Relaxed structures: P6/mmm NbB2(0001) on Imm2 Cu2GeTe3(101)

16 cells of NbB2(0001) on 3 of Cu2GeTe3(101), with [2-1-10] along [010]; the film is strained by +1.7% and +1.6% in the plane and −1.0% along its normal. The learned potential PET-MAD placed the film on the substrate, for up to three pairs of terminations. DFT then relaxed up to 6 Å on each side of the interface, with the rest of the substrate held and the rest of the film rigid, and the same atoms of each slab alone.

The interface (128 B, 24 Cu, 12 Ge, 64 Nb and 36 Te atoms), relaxed in r2SCAN+rVV10:
264
Lattice="10.9017 6.3009 0 -10.9135 6.3009 0 0 0 38.4" pbc="T T F"
Te -0.021 0.052 6.531
Te 3.593 2.085 6.511
Te -7.231 4.241 6.505
Te 0.041 4.241 6.505
Te 7.313 4.241 6.505
Te -3.662 6.353 6.531
Te 3.609 6.353 6.531
Te -0.049 8.386 6.511
Te 7.223 8.386 6.511
Ge -2.423 4.207 7.322
Ge 4.849 4.207 7.322
Ge 1.207 10.508 7.322
Cu 1.193 2.137 7.406
Cu -6.068 6.339 7.411
Cu 1.204 6.339 7.411
Cu 8.475 6.339 7.411
Cu -2.449 8.438 7.406
Cu 4.823 8.438 7.406
Te 1.265 2.162 9.968
Te -6.147 6.283 9.971
Te 1.124 6.283 9.971
Te 8.396 6.283 9.971
Te -2.377 8.462 9.968
Te 4.895 8.462 9.968
Te -2.485 4.301 10.059
Te 4.787 4.301 10.059
Te 1.145 10.602 10.059
Ge -1.2 2.075 10.801
Ge -4.841 8.376 10.801
Ge 2.43 8.376 10.801
Cu -4.907 4.272 10.887
Cu 2.365 4.272 10.887
Cu -8.524 6.385 10.887
Cu -1.252 6.385 10.887
Cu 6.019 6.385 10.887
Cu -1.277 10.573 10.887
Te 2.408 4.345 13.424
Te -1.312 6.484 13.405
Te -1.109 10.575 13.393
Te -1.232 2.178 13.454
Te -4.948 4.337 13.467
Te -8.531 6.355 13.457
Te 6.004 6.364 13.454
Te 2.376 8.44 13.479
Te -4.858 8.491 13.464
Cu -3.702 2.216 13.756
Cu 3.586 2.194 13.769
Cu -0.065 4.367 13.89
Cu 7.345 4.327 13.974
Cu -7.349 4.261 14.223
Cu -0.034 8.459 14.348
Ge 0.012 0.053 14.669
Ge -3.654 6.353 14.676
Ge 3.634 6.371 14.71
Te 0.284 4.412 16.406
Te -2.807 10.008 16.374
Te 3.483 10.092 16.807
Te 0.229 7.972 16.977
Te -0.444 0.59 18.282
Te 3.949 5.447 18.25
Te -4.128 6.54 18.299
Te -7.347 8.164 18.261
Te 7.203 8.385 18.314
Cu 1.297 6.152 18.372
Cu -1.916 8.302 18.372
Ge 1.271 9.997 18.363
Cu -1.219 10.727 18.362
Cu 1.347 3.492 18.493
Cu -6.754 5.451 18.529
Cu 3.943 8.187 18.47
Ge 7.064 4.267 18.574
Ge -1.118 4.459 18.556
Nb 8.477 6.662 20.404
Nb -5.143 8.229 20.442
Nb 0.274 8.209 20.398
Nb -2.459 3.49 20.535
Nb 3.035 3.533 20.514
Nb 5.723 5.09 20.541
Nb -2.417 6.65 20.531
Nb 3.019 6.667 20.544
Nb 3.054 9.839 20.476
Nb 0.295 11.415 20.48
Nb 0.306 1.942 20.553
Nb -5.134 5.087 20.563
Nb 0.322 5.061 20.613
Nb -7.886 6.675 20.574
Nb 5.724 8.242 20.565
Nb -2.412 9.784 20.606
B -0.616 0.357 22.039
B -1.524 1.923 22.006
B -6.069 3.511 22.049
B 4.856 3.517 22.024
B -8.795 5.078 22.024
B -6.974 5.089 22.037
B -3.326 5.074 22.045
B 7.575 5.09 22.032
B -9.71 6.665 22.044
B -6.058 6.666 22.015
B -4.237 6.66 22.038
B -0.593 6.673 22.033
B 1.205 6.687 22.044
B 6.656 6.662 22.018
B -6.963 8.247 22.03
B -3.332 8.218 22.039
B -1.494 8.22 22.039
B 2.105 8.256 22.003
B -4.254 9.811 22.035
B -0.586 9.805 22.021
B 1.208 9.806 21.984
B -1.516 11.39 22.018
B 2.123 1.944 22.057
B -4.255 3.494 22.054
B -0.62 3.503 22.068
B 1.225 3.508 22.078
B -1.514 5.077 22.053
B 2.126 5.092 22.072
B 3.927 5.099 22.071
B 4.831 6.669 22.064
B 7.566 8.216 22.051
B 3.907 8.251 22.052
Nb 0.301 1.93 23.702
Nb -2.425 3.507 23.706
Nb 3.037 3.512 23.705
Nb -5.151 5.096 23.698
Nb 0.298 5.085 23.71
Nb 5.754 5.09 23.71
Nb -7.88 6.664 23.699
Nb -2.429 6.653 23.7
Nb 3.02 6.666 23.719
Nb 8.478 6.659 23.686
Nb -5.159 8.235 23.677
Nb 0.308 8.249 23.699
Nb 5.743 8.232 23.718
Nb -2.426 9.81 23.697
Nb 3.009 9.819 23.695
Nb 0.293 11.381 23.694
B -0.604 0.36 25.333
B -3.332 1.935 25.333
B -1.514 1.935 25.333
B 2.122 1.935 25.333
B -6.061 3.511 25.333
B -4.243 3.511 25.333
B -0.607 3.511 25.333
B 1.211 3.511 25.333
B 4.847 3.511 25.333
B -8.789 5.086 25.333
B -6.971 5.086 25.333
B -3.335 5.086 25.333
B -1.517 5.086 25.333
B 2.119 5.086 25.333
B 3.937 5.086 25.333
B 7.572 5.086 25.333
B -9.7 6.661 25.333
B -6.064 6.661 25.333
B -4.246 6.661 25.333
B -0.61 6.661 25.333
B 1.208 6.661 25.333
B 4.844 6.661 25.333
B 6.662 6.661 25.333
B -6.974 8.236 25.333
B -3.338 8.236 25.333
B -1.52 8.236 25.333
B 2.116 8.236 25.333
B 3.934 8.236 25.333
B -4.249 9.812 25.333
B -0.613 9.812 25.333
B 1.205 9.812 25.333
B -1.523 11.387 25.333
Nb 0.304 1.935 26.977
Nb -2.425 3.511 26.977
Nb 3.029 3.511 26.977
Nb -5.153 5.086 26.977
Nb 0.301 5.086 26.977
Nb 5.755 5.086 26.977
Nb -7.882 6.661 26.977
Nb -2.428 6.661 26.977
Nb 3.026 6.661 26.977
Nb 8.48 6.661 26.977
Nb -5.156 8.236 26.977
Nb 0.298 8.236 26.977
Nb 5.751 8.236 26.977
Nb -2.431 9.812 26.977
Nb 3.023 9.812 26.977
Nb 0.295 11.387 26.977
B -0.605 0.357 28.622
B -3.333 1.933 28.622
B -1.516 1.933 28.621
B 2.12 1.933 28.622
B -6.062 3.508 28.622
B -4.245 3.509 28.621
B -0.608 3.508 28.622
B 1.209 3.509 28.621
B 4.846 3.508 28.622
B -8.79 5.083 28.622
B -6.973 5.084 28.621
B -3.336 5.083 28.622
B -1.519 5.084 28.621
B 2.117 5.083 28.622
B 3.935 5.084 28.621
B 7.571 5.083 28.622
B -9.701 6.659 28.621
B -6.065 6.658 28.622
B -4.248 6.659 28.621
B -0.611 6.658 28.622
B 1.206 6.659 28.621
B 4.843 6.658 28.622
B 6.66 6.659 28.621
B -6.976 8.234 28.621
B -3.339 8.234 28.622
B -1.522 8.234 28.621
B 2.115 8.234 28.622
B 3.932 8.234 28.621
B -4.251 9.809 28.621
B -0.614 9.809 28.622
B 1.203 9.809 28.621
B -1.525 11.385 28.621
Nb 0.301 1.931 30.28
Nb -2.427 3.506 30.28
Nb 3.027 3.506 30.28
Nb -5.155 5.081 30.28
Nb 0.298 5.081 30.28
Nb 5.752 5.081 30.28
Nb -7.884 6.657 30.28
Nb -2.43 6.657 30.28
Nb 3.024 6.657 30.28
Nb 8.478 6.657 30.28
Nb -5.158 8.232 30.28
Nb 0.295 8.232 30.28
Nb 5.749 8.232 30.28
Nb -2.433 9.807 30.28
Nb 3.021 9.807 30.28
Nb 0.293 11.382 30.28
B -0.607 0.357 31.889
B -3.335 1.932 31.889
B -1.517 1.931 31.887
B 2.119 1.932 31.889
B -6.064 3.508 31.889
B -4.246 3.506 31.887
B -0.61 3.508 31.889
B 1.208 3.506 31.887
B 4.844 3.508 31.889
B -8.792 5.083 31.889
B -6.974 5.082 31.887
B -3.338 5.083 31.889
B -1.52 5.082 31.887
B 2.116 5.083 31.889
B 3.934 5.082 31.887
B 7.569 5.083 31.889
B -9.702 6.657 31.887
B -6.066 6.658 31.889
B -4.248 6.657 31.887
B -0.613 6.658 31.889
B 1.205 6.657 31.887
B 4.841 6.658 31.889
B 6.659 6.657 31.887
B -6.977 8.232 31.887
B -3.341 8.233 31.889
B -1.523 8.232 31.887
B 2.113 8.233 31.889
B 3.931 8.232 31.887
B -4.252 9.807 31.887
B -0.616 9.809 31.889
B 1.202 9.807 31.887
B -1.526 11.383 31.887

The strained slab of P6/mmm NbB2(0001) alone (128 B and 64 Nb atoms), relaxed in r2SCAN+rVV10:
192
Lattice="10.9017 6.3009 0 -10.9135 6.3009 0 0 0 25.6" pbc="T T F"
Nb 0.325 1.926 7.156
Nb -2.404 3.502 7.156
Nb 3.05 3.502 7.156
Nb -5.132 5.077 7.156
Nb 0.322 5.077 7.156
Nb 5.776 5.077 7.156
Nb -7.86 6.652 7.156
Nb -2.407 6.652 7.156
Nb 3.047 6.652 7.156
Nb 8.501 6.652 7.156
Nb -5.135 8.227 7.156
Nb 0.319 8.227 7.156
Nb 5.772 8.227 7.156
Nb -2.41 9.803 7.156
Nb 3.044 9.802 7.156
Nb 0.316 11.378 7.156
B -0.584 0.351 8.615
B -3.312 1.926 8.615
B -1.492 1.927 8.615
B 2.142 1.926 8.615
B -6.041 3.501 8.615
B -4.221 3.502 8.615
B -0.587 3.502 8.615
B 1.233 3.502 8.615
B 4.867 3.502 8.615
B -8.769 5.077 8.615
B -6.949 5.077 8.615
B -3.315 5.077 8.615
B -1.495 5.077 8.615
B 2.139 5.077 8.615
B 3.958 5.077 8.615
B 7.593 5.077 8.615
B -9.678 6.652 8.615
B -6.043 6.652 8.615
B -4.224 6.652 8.615
B -0.59 6.652 8.615
B 1.23 6.652 8.615
B 4.864 6.652 8.615
B 6.684 6.652 8.615
B -6.952 8.227 8.615
B -3.318 8.227 8.615
B -1.498 8.228 8.615
B 2.136 8.227 8.615
B 3.956 8.228 8.615
B -4.227 9.803 8.615
B -0.593 9.803 8.615
B 1.227 9.803 8.615
B -1.501 11.378 8.615
Nb 0.325 1.927 10.286
Nb -2.404 3.502 10.286
Nb 3.05 3.502 10.286
Nb -5.132 5.077 10.286
Nb 0.322 5.077 10.286
Nb 5.775 5.077 10.286
Nb -7.861 6.652 10.286
Nb -2.407 6.652 10.286
Nb 3.047 6.652 10.286
Nb 8.501 6.652 10.286
Nb -5.135 8.228 10.286
Nb 0.319 8.228 10.286
Nb 5.772 8.228 10.286
Nb -2.41 9.803 10.286
Nb 3.044 9.803 10.286
Nb 0.316 11.378 10.286
B -0.583 0.351 11.924
B -3.311 1.926 11.924
B -1.493 1.927 11.924
B 2.142 1.927 11.924
B -6.04 3.502 11.924
B -4.222 3.502 11.924
B -0.586 3.502 11.924
B 1.232 3.502 11.924
B 4.868 3.502 11.924
B -8.768 5.077 11.924
B -6.95 5.077 11.924
B -3.314 5.077 11.924
B -1.496 5.077 11.924
B 2.14 5.077 11.924
B 3.957 5.077 11.924
B 7.593 5.077 11.924
B -9.678 6.652 11.924
B -6.043 6.652 11.924
B -4.225 6.652 11.924
B -0.589 6.652 11.924
B 1.229 6.652 11.924
B 4.865 6.652 11.924
B 6.683 6.652 11.924
B -6.953 8.227 11.924
B -3.317 8.227 11.924
B -1.499 8.227 11.924
B 2.137 8.227 11.924
B 3.955 8.227 11.924
B -4.228 9.803 11.924
B -0.592 9.803 11.924
B 1.226 9.803 11.924
B -1.502 11.378 11.924
Nb 0.325 1.927 13.568
Nb -2.404 3.502 13.568
Nb 3.05 3.502 13.568
Nb -5.132 5.077 13.568
Nb 0.322 5.077 13.568
Nb 5.776 5.077 13.568
Nb -7.861 6.652 13.568
Nb -2.407 6.652 13.568
Nb 3.047 6.652 13.568
Nb 8.501 6.652 13.568
Nb -5.135 8.227 13.568
Nb 0.319 8.227 13.568
Nb 5.772 8.227 13.568
Nb -2.41 9.803 13.568
Nb 3.044 9.803 13.568
Nb 0.316 11.378 13.568
B -0.584 0.349 15.212
B -3.312 1.924 15.212
B -1.495 1.924 15.212
B 2.141 1.924 15.212
B -6.041 3.499 15.212
B -4.224 3.5 15.212
B -0.587 3.499 15.212
B 1.23 3.5 15.212
B 4.867 3.499 15.212
B -8.769 5.074 15.212
B -6.952 5.075 15.212
B -3.315 5.074 15.212
B -1.498 5.075 15.212
B 2.139 5.074 15.212
B 3.956 5.075 15.212
B 7.592 5.074 15.212
B -9.68 6.65 15.212
B -6.044 6.649 15.212
B -0.59 6.65 15.212
B 4.864 6.649 15.212
B -4.227 6.65 15.212
B 1.227 6.65 15.212
B 6.681 6.65 15.212
B -6.955 8.225 15.212
B -3.318 8.225 15.212
B -1.501 8.225 15.212
B 2.135 8.225 15.212
B 3.953 8.225 15.212
B -4.23 9.8 15.212
B -0.593 9.8 15.212
B 1.224 9.8 15.212
B -1.504 11.376 15.212
Nb 0.322 1.922 16.871
Nb -2.406 3.497 16.871
Nb 3.048 3.497 16.871
Nb -5.134 5.072 16.871
Nb 0.319 5.072 16.871
Nb 5.773 5.072 16.871
Nb -7.863 6.648 16.871
Nb -2.409 6.648 16.871
Nb 3.045 6.648 16.871
Nb 8.499 6.648 16.871
Nb -5.137 8.223 16.871
Nb 0.316 8.223 16.871
Nb 5.77 8.223 16.871
Nb -2.412 9.798 16.871
Nb 3.042 9.798 16.871
Nb 0.314 11.373 16.871
B -0.586 0.348 18.48
B -3.314 1.923 18.48
B -1.496 1.922 18.478
B 2.14 1.923 18.48
B -6.043 3.499 18.48
B -4.225 3.498 18.478
B -0.589 3.499 18.48
B 1.229 3.498 18.478
B 4.865 3.499 18.48
B -8.771 5.074 18.48
B -6.953 5.073 18.478
B -3.317 5.074 18.48
B -1.499 5.073 18.478
B 2.137 5.074 18.48
B 3.955 5.073 18.478
B 7.591 5.074 18.48
B -9.681 6.648 18.478
B -6.045 6.649 18.48
B -4.228 6.648 18.478
B -0.592 6.649 18.48
B 1.226 6.648 18.478
B 4.862 6.649 18.48
B 6.68 6.648 18.478
B -6.956 8.223 18.478
B -3.32 8.224 18.48
B -1.502 8.223 18.478
B 2.134 8.224 18.48
B 3.952 8.223 18.478
B -4.23 9.798 18.478
B -0.595 9.8 18.48
B 1.223 9.798 18.478
B -1.505 11.374 18.478

The interface (128 B, 24 Cu, 12 Ge, 64 Nb and 36 Te atoms), relaxed in r2SCAN+rVV10:
264
Lattice="10.9017 6.3009 0 -10.9135 6.3009 0 0 0 38.4" pbc="T T F"
Te -0.021 0.052 6.815
Te 3.593 2.085 6.795
Te -7.231 4.241 6.788
Te 0.041 4.241 6.788
Te 7.313 4.241 6.788
Te -3.662 6.353 6.815
Te 3.609 6.353 6.815
Te -0.049 8.386 6.795
Te 7.223 8.386 6.795
Ge -2.423 4.207 7.606
Ge 4.849 4.207 7.606
Ge 1.207 10.508 7.606
Cu 1.193 2.137 7.69
Cu -6.068 6.339 7.695
Cu 1.204 6.339 7.695
Cu 8.475 6.339 7.695
Cu -2.449 8.438 7.69
Cu 4.823 8.438 7.69
Te 1.265 2.162 10.251
Te -2.485 4.301 10.343
Te 4.787 4.301 10.343
Te -6.147 6.283 10.254
Te 1.124 6.283 10.254
Te 8.396 6.283 10.254
Te -2.377 8.462 10.251
Te 4.895 8.462 10.251
Te 1.145 10.602 10.343
Ge -1.2 2.075 11.085
Ge -4.841 8.376 11.085
Ge 2.43 8.376 11.085
Cu -4.907 4.272 11.171
Cu 2.365 4.272 11.171
Cu -8.524 6.385 11.171
Cu -1.252 6.385 11.171
Cu 6.019 6.385 11.171
Cu -1.277 10.573 11.171
Te -4.967 4.207 13.692
Te 2.344 4.277 13.702
Te -8.463 6.396 13.686
Te -1.163 6.4 13.693
Te 6.018 6.401 13.702
Te -1.332 10.524 13.684
Te -1.308 2.25 13.776
Te 2.371 8.473 13.76
Te -4.964 8.566 13.784
Cu -7.352 4.293 14.542
Ge -3.654 6.329 14.493
Cu -0.053 8.517 14.537
Ge -0.02 0.026 14.553
Cu -3.725 2.178 14.585
Cu 3.526 2.21 14.57
Cu -0.035 4.308 14.59
Cu 7.212 4.337 14.566
Ge 3.623 6.311 14.856
Te 3.506 2.061 17.086
Te -7.32 4.317 17.055
Te 7.364 4.284 17.078
Te 0.001 4.371 17.118
Te -3.767 6.517 17.127
Te -0.081 8.514 17.05
Te 7.11 8.474 17.113
Te -0.162 0.273 17.199
Te 3.623 6.308 17.994
Ge -2.479 4.275 18.121
Ge 1.107 10.683 18.078
Ge 5.011 3.916 18.203
Cu -6.193 6.343 18.264
Cu -2.401 8.53 18.265
Cu 8.179 6.433 18.443
Cu 0.714 6.512 18.416
Cu 4.9 8.908 18.42
Cu 1.249 2.451 18.466
B -0.01 3.151 20.242
B 5.412 3.205 20.221
B -2.753 4.75 20.198
B -7.282 6.316 20.205
B -5.476 6.327 20.232
B -2.759 7.897 20.229
B 0.88 7.875 20.244
B 8.166 7.878 20.241
B -1.853 9.455 20.208
B 3.624 9.458 20.239
B 0.886 11.029 20.191
B -0.018 0.015 20.349
B 0.878 1.578 20.296
B 2.68 1.632 20.253
B -1.82 3.134 20.289
B -5.463 3.18 20.309
B 3.573 3.203 20.346
B -8.172 4.738 20.327
B -4.579 4.748 20.305
B 0.903 4.762 20.304
B 6.33 4.797 20.343
B 8.14 4.786 20.258
B -1.839 6.33 20.306
B -0.038 6.313 20.309
B 3.603 6.328 20.326
B 9.081 6.321 20.293
B -4.586 7.919 20.277
B 6.308 7.89 20.297
B -0.038 9.44 20.329
B 2.683 4.736 20.366
B 5.446 6.334 20.361
B 2.698 7.901 20.364
Nb -0.923 1.585 21.938
Nb -3.65 3.165 21.901
Nb -6.386 4.747 21.935
Nb -0.931 4.737 21.904
Nb -9.106 6.32 21.889
Nb -3.672 6.34 21.878
Nb -6.399 7.906 21.906
Nb -0.939 7.896 21.936
Nb -3.667 9.484 21.905
Nb 1.777 9.486 21.923
Nb -0.945 11.036 21.889
Nb 1.785 3.162 21.995
Nb 4.519 4.748 21.967
Nb 1.795 6.325 21.974
Nb 7.258 6.329 21.996
Nb 4.514 7.894 21.977
B -0.018 0.016 23.543
B -2.747 1.607 23.545
B 0.889 1.586 23.541
B 2.705 1.592 23.537
B -5.474 3.18 23.539
B -1.842 3.174 23.547
B -0.03 3.174 23.546
B 5.433 3.167 23.53
B -4.569 4.748 23.532
B 8.158 4.745 23.536
B -8.204 4.751 23.541
B -2.755 4.752 23.519
B -7.297 6.323 23.524
B -5.479 6.327 23.521
B -1.847 6.322 23.533
B -0.035 6.322 23.539
B 9.069 6.318 23.54
B -4.575 7.899 23.524
B -2.762 7.896 23.521
B 0.877 7.904 23.539
B -1.849 9.474 23.526
B -0.032 9.474 23.542
B 3.603 9.48 23.538
B 0.878 11.049 23.52
B 3.614 3.168 23.552
B 2.7 4.747 23.558
B 6.34 4.745 23.55
B 0.875 4.751 23.553
B 3.607 6.326 23.557
B 5.429 6.324 23.558
B 2.696 7.903 23.556
B 6.337 7.908 23.552
Nb -0.932 1.598 25.18
Nb -3.661 3.173 25.18
Nb 1.793 3.173 25.18
Nb -6.389 4.749 25.18
Nb -0.935 4.749 25.18
Nb 4.519 4.749 25.18
Nb -9.117 6.324 25.18
Nb -3.663 6.324 25.18
Nb 1.79 6.324 25.18
Nb 7.244 6.324 25.18
Nb -6.392 7.899 25.18
Nb -0.938 7.899 25.18
Nb 4.516 7.899 25.18
Nb -3.666 9.474 25.18
Nb 1.787 9.474 25.18
Nb -0.941 11.05 25.18
B -0.022 0.023 26.823
B -2.75 1.598 26.823
B 0.886 1.598 26.823
B 2.704 1.598 26.823
B -5.478 3.173 26.823
B -1.843 3.173 26.823
B -0.025 3.173 26.823
B 3.611 3.173 26.823
B 5.429 3.173 26.823
B -8.207 4.749 26.823
B -4.571 4.749 26.823
B -2.753 4.749 26.823
B 0.883 4.749 26.823
B 2.701 4.749 26.823
B 6.337 4.749 26.823
B 8.155 4.749 26.823
B -7.299 6.324 26.823
B -5.481 6.324 26.823
B -1.845 6.324 26.823
B -0.028 6.324 26.823
B 3.608 6.324 26.823
B 5.426 6.324 26.823
B 9.062 6.324 26.823
B -4.574 7.899 26.823
B -2.756 7.899 26.823
B 0.88 7.899 26.823
B 2.698 7.899 26.823
B 6.334 7.899 26.823
B -1.848 9.474 26.823
B -0.031 9.474 26.823
B 3.605 9.474 26.823
B 0.877 11.05 26.823
Nb -0.931 1.598 28.445
Nb -3.659 3.174 28.445
Nb 1.794 3.174 28.445
Nb -6.388 4.749 28.445
Nb -0.934 4.749 28.445
Nb 4.52 4.749 28.445
Nb -9.116 6.324 28.445
Nb -3.662 6.324 28.445
Nb 1.791 6.324 28.445
Nb 7.245 6.324 28.445
Nb -6.391 7.899 28.445
Nb -0.937 7.899 28.445
Nb 4.517 7.899 28.445
Nb -3.665 9.474 28.445
Nb 1.788 9.474 28.445
Nb -0.94 11.05 28.445
B 0.886 1.597 30.148
B -1.842 3.172 30.148
B 3.611 3.172 30.148
B -4.571 4.747 30.148
B 0.883 4.747 30.148
B 6.337 4.747 30.148
B -7.299 6.322 30.148
B -1.845 6.322 30.148
B 3.608 6.322 30.148
B 9.062 6.322 30.148
B -4.574 7.898 30.148
B 0.88 7.898 30.148
B 6.334 7.898 30.148
B -1.848 9.473 30.148
B 3.606 9.473 30.148
B 0.877 11.048 30.148
B -0.022 0.023 30.151
B -2.751 1.598 30.151
B 2.703 1.598 30.151
B -5.479 3.173 30.151
B -0.025 3.173 30.151
B 5.429 3.173 30.151
B -8.207 4.748 30.151
B -2.754 4.748 30.151
B 2.7 4.748 30.151
B 8.154 4.748 30.151
B -5.482 6.324 30.151
B -0.028 6.324 30.151
B 5.426 6.324 30.151
B -2.757 7.899 30.151
B 2.697 7.899 30.151
B -0.031 9.474 30.151
Nb -0.93 1.597 31.625
Nb -3.658 3.173 31.625
Nb 1.796 3.173 31.625
Nb -6.387 4.748 31.625
Nb -0.933 4.748 31.625
Nb 4.521 4.748 31.625
Nb -9.115 6.323 31.625
Nb -3.661 6.323 31.625
Nb 1.792 6.323 31.625
Nb 7.246 6.323 31.625
Nb -6.39 7.898 31.625
Nb -0.936 7.898 31.625
Nb 4.518 7.898 31.625
Nb -3.664 9.473 31.625
Nb 1.79 9.474 31.625
Nb -0.939 11.049 31.625

The strained slab of P6/mmm NbB2(0001) alone (128 B and 64 Nb atoms), relaxed in r2SCAN+rVV10:
192
Lattice="10.9017 6.3009 0 -10.9135 6.3009 0 0 0 25.6" pbc="T T F"
B -0.026 0.04 7.147
B -2.755 1.615 7.147
B 0.878 1.615 7.146
B 2.699 1.615 7.147
B -5.483 3.191 7.147
B -1.85 3.191 7.146
B -0.029 3.191 7.147
B 3.604 3.191 7.146
B 5.424 3.191 7.147
B -8.211 4.766 7.147
B -4.579 4.766 7.146
B -2.758 4.766 7.147
B 0.875 4.766 7.146
B 2.696 4.766 7.147
B 6.329 4.766 7.146
B 8.15 4.766 7.147
B -7.307 6.341 7.146
B -5.486 6.341 7.147
B -1.853 6.341 7.146
B -0.032 6.341 7.147
B 3.601 6.341 7.146
B 5.422 6.341 7.147
B 9.054 6.341 7.146
B -4.582 7.916 7.146
B -2.761 7.916 7.147
B 0.872 7.916 7.146
B 2.693 7.916 7.147
B 6.326 7.916 7.146
B -1.856 9.491 7.146
B -0.035 9.492 7.147
B 3.598 9.491 7.146
B 0.869 11.067 7.146
Nb -0.938 1.615 8.793
Nb -3.667 3.191 8.793
Nb 1.787 3.191 8.793
Nb -6.395 4.766 8.793
Nb -0.941 4.766 8.793
Nb 4.513 4.766 8.793
Nb -9.123 6.341 8.793
Nb -3.669 6.341 8.793
Nb 1.784 6.341 8.793
Nb 7.238 6.341 8.793
Nb -6.398 7.916 8.793
Nb -0.944 7.916 8.793
Nb 4.51 7.916 8.793
Nb -3.672 9.492 8.793
Nb 1.781 9.492 8.793
Nb -0.947 11.067 8.793
B -0.028 0.04 10.388
B -2.757 1.615 10.388
B 0.881 1.615 10.388
B 2.697 1.615 10.388
B -5.485 3.191 10.388
B -1.848 3.191 10.388
B -0.031 3.191 10.388
B 3.606 3.191 10.388
B 5.422 3.191 10.388
B -8.214 4.766 10.388
B -4.576 4.766 10.388
B -2.76 4.766 10.388
B 0.878 4.766 10.388
B 2.694 4.766 10.388
B 6.332 4.766 10.388
B 8.148 4.766 10.388
B -7.304 6.341 10.388
B -5.488 6.341 10.388
B -1.851 6.341 10.388
B -0.034 6.341 10.388
B 3.603 6.341 10.388
B 5.419 6.341 10.388
B 9.057 6.341 10.388
B -4.579 7.916 10.388
B -2.763 7.916 10.388
B 0.875 7.916 10.388
B 2.691 7.916 10.388
B 6.329 7.916 10.388
B -1.854 9.491 10.388
B -0.037 9.492 10.388
B 3.6 9.491 10.388
B 0.872 11.067 10.388
Nb -0.938 1.615 12.032
Nb -3.667 3.191 12.032
Nb 1.787 3.191 12.032
Nb -6.395 4.766 12.032
Nb -0.941 4.766 12.032
Nb 4.513 4.766 12.032
Nb -9.123 6.341 12.032
Nb -3.669 6.341 12.032
Nb 1.784 6.341 12.032
Nb 7.238 6.341 12.032
Nb -6.398 7.916 12.032
Nb -0.944 7.916 12.032
Nb 4.51 7.916 12.032
Nb -3.672 9.492 12.032
Nb 1.781 9.492 12.032
Nb -0.947 11.067 12.032
B -0.028 0.04 13.676
B -2.756 1.615 13.676
B 0.88 1.615 13.676
B 2.698 1.615 13.676
B -5.484 3.191 13.676
B -1.849 3.191 13.676
B -0.031 3.191 13.676
B 3.605 3.191 13.676
B 5.423 3.191 13.676
B -8.213 4.766 13.676
B -4.577 4.766 13.676
B -2.759 4.766 13.676
B 0.877 4.766 13.676
B 2.695 4.766 13.676
B 6.331 4.766 13.676
B 8.149 4.766 13.676
B -7.305 6.341 13.676
B -5.487 6.341 13.676
B -1.851 6.341 13.676
B -0.034 6.341 13.676
B 3.602 6.341 13.676
B 5.42 6.341 13.676
B 9.056 6.341 13.676
B -4.58 7.916 13.676
B -2.762 7.916 13.676
B 0.874 7.916 13.676
B 2.692 7.916 13.676
B 6.328 7.916 13.676
B -1.854 9.492 13.676
B -0.037 9.492 13.676
B 3.599 9.492 13.676
B 0.871 11.067 13.676
Nb -0.937 1.616 15.297
Nb -3.665 3.191 15.297
Nb 1.788 3.191 15.297
Nb -6.394 4.766 15.297
Nb -0.94 4.766 15.297
Nb 4.514 4.766 15.297
Nb -9.122 6.341 15.297
Nb -3.668 6.341 15.297
Nb 1.785 6.341 15.297
Nb 7.239 6.341 15.297
Nb -6.397 7.917 15.297
Nb -0.943 7.917 15.297
Nb 4.511 7.917 15.297
Nb -3.671 9.492 15.297
Nb 1.782 9.492 15.297
Nb -0.946 11.067 15.297
B -0.028 0.04 17.003
B -2.757 1.615 17.003
B 0.88 1.614 17
B 2.697 1.615 17.003
B -5.485 3.19 17.003
B -1.848 3.189 17
B -0.031 3.19 17.003
B 3.605 3.189 17
B 5.423 3.19 17.003
B -8.213 4.766 17.003
B -4.577 4.764 17
B -2.76 4.766 17.003
B 0.877 4.765 17
B 2.694 4.766 17.003
B 6.331 4.765 17
B 8.148 4.766 17.003
B -7.305 6.34 17
B -5.488 6.341 17.003
B -1.851 6.34 17
B -0.034 6.341 17.003
B 3.602 6.34 17
B 5.42 6.341 17.003
B 9.056 6.34 17
B -4.58 7.915 17
B -2.763 7.916 17.003
B 0.874 7.915 17
B 2.691 7.916 17.003
B 6.328 7.915 17
B -1.854 9.49 17
B -0.037 9.491 17.003
B 3.6 9.49 17
B 0.871 11.065 17
Nb -0.936 1.615 18.477
Nb -3.664 3.19 18.477
Nb 1.79 3.19 18.477
Nb -6.393 4.765 18.477
Nb -0.939 4.765 18.477
Nb 4.515 4.765 18.477
Nb -9.121 6.34 18.477
Nb -3.667 6.34 18.477
Nb 1.786 6.34 18.477
Nb 7.24 6.34 18.477
Nb -6.396 7.916 18.477
Nb -0.942 7.916 18.477
Nb 4.512 7.916 18.477
Nb -3.67 9.491 18.477
Nb 1.784 9.491 18.477
Nb -0.945 11.066 18.477
